Relaxed structures: Fm-3m HgF2(111) on Fd-3m Ge(111)

1 cell of HgF2(111) on 1 of Ge(111), with [1-10] along [10-1]; the film is strained by +2.1% and +2.1% in the plane and −3.1% along its normal. The learned potential PET-MAD placed the film on the substrate, for up to three pairs of terminations. DFT then relaxed up to 6 Å on each side of the interface, with the rest of the substrate held and the rest of the film rigid, and the same atoms of each slab alone.

The interface (14 F, 14 Ge, 1 H and 7 Hg atoms), relaxed in r2SCAN+rVV10:
36
Lattice="4.0008 0 0 -2.0004 3.4648 0 0 0 60.48" pbc="T T F"
H 2.011 1.156 7.828
Ge 2.009 1.157 9.37
Ge 0.008 2.312 10.149
Ge 0.007 2.311 12.594
Ge 0.007 0.001 13.416
Ge 0 0 15.865
Ge 2 1.155 16.682
Ge 2 1.155 19.132
Ge 0 2.31 19.949
Ge 0 2.31 22.399
Ge 0 0 23.215
Ge 0 0.001 25.669
Ge 1.995 1.159 26.479
Ge 2.006 1.153 28.939
Ge 0.003 2.31 29.674
F 0.007 2.312 31.47
Hg 1.992 1.17 33.157
F 3.986 0.019 33.601
F 1.986 1.18 35.486
Hg -0.015 0.025 36.258
F -0.015 2.336 36.955
F 3.986 0.024 38.57
Hg -0.015 2.334 39.345
F 1.985 1.179 40.12
F -0.015 2.334 41.67
Hg 1.985 1.179 42.445
F 3.986 0.024 43.22
F 1.985 1.179 44.77
Hg 3.986 0.024 45.545
F -0.015 2.334 46.32
F 3.986 0.024 47.87
Hg -0.02 2.335 48.65
F 1.982 1.181 49.375
F -0.023 2.335 50.999
Hg 1.977 1.179 51.764
F 3.979 0.024 52.466

The strained slab of Fm-3m HgF2(111) alone (14 F and 7 Hg atoms), relaxed in r2SCAN+rVV10:
21
Lattice="4.0008 0 0 -2.0004 3.4648 0 0 0 33.6" pbc="T T F"
F -0.012 2.352 6.816
Hg 1.988 1.198 7.514
F -0.01 0.043 8.258
F 1.991 1.197 9.864
Hg -0.01 0.044 10.609
F -0.01 2.355 11.372
F -0.008 0.042 12.923
Hg -0.008 2.352 13.698
F 1.992 1.197 14.473
F -0.008 2.352 16.023
Hg 1.992 1.197 16.798
F -0.008 0.042 17.573
F 1.992 1.197 19.123
Hg -0.008 0.042 19.898
F -0.008 2.352 20.673
F -0.008 0.042 22.223
Hg -0.013 2.353 23.003
F 1.989 1.199 23.729
F -0.016 2.353 25.352
Hg 1.983 1.196 26.117
F -0.015 0.042 26.819
